Relaxed surfaces of ZnSb2Al2I2 (P-4m2)

Miller indices refer to the conventional cell with roughly a = 4.2 Å, c = 12.7 Å. A slab's termination, or an adsorbate's site, needn't be the most stable one. Unless it was free, the lattice is the bulk crystal's, which may come from another functional.

A (001) slab (2 Al, 2 I, 2 Sb and 1 Zn atoms), relaxed in r2SCAN+rVV10:
7
Lattice="4.3258 0 0 0 4.3258 0 0 0 23.5303" pbc="T T F"
I 0 2.163 7.14
Al 2.163 2.163 8.856
Sb 2.163 0 10.286
Zn 0 0 11.765
Sb 0 2.163 13.244
Al 2.163 2.163 14.674
I 2.163 0 16.39

A (001) slab (4 Al, 4 I, 4 Sb and 2 Zn atoms), relaxed in r2SCAN+rVV10 with the first 8 atoms held:
14
Lattice="4.3258 0 0 0 4.3258 0 0 0 35.8533" pbc="T T F"
Zn 0 0 11.765
Sb 0 2.163 13.244
Al 2.163 2.163 14.674
I 2.163 0 16.39
I 0 2.163 19.463
Al 2.163 2.163 21.179
Sb 2.163 0 22.609
Zn 0 0 24.088
I 0 2.163 7.14
Al 2.163 2.163 8.856
Sb 2.163 0 10.286
Sb 0 2.163 25.567
Al 2.163 2.163 26.997
I 2.163 0 28.713
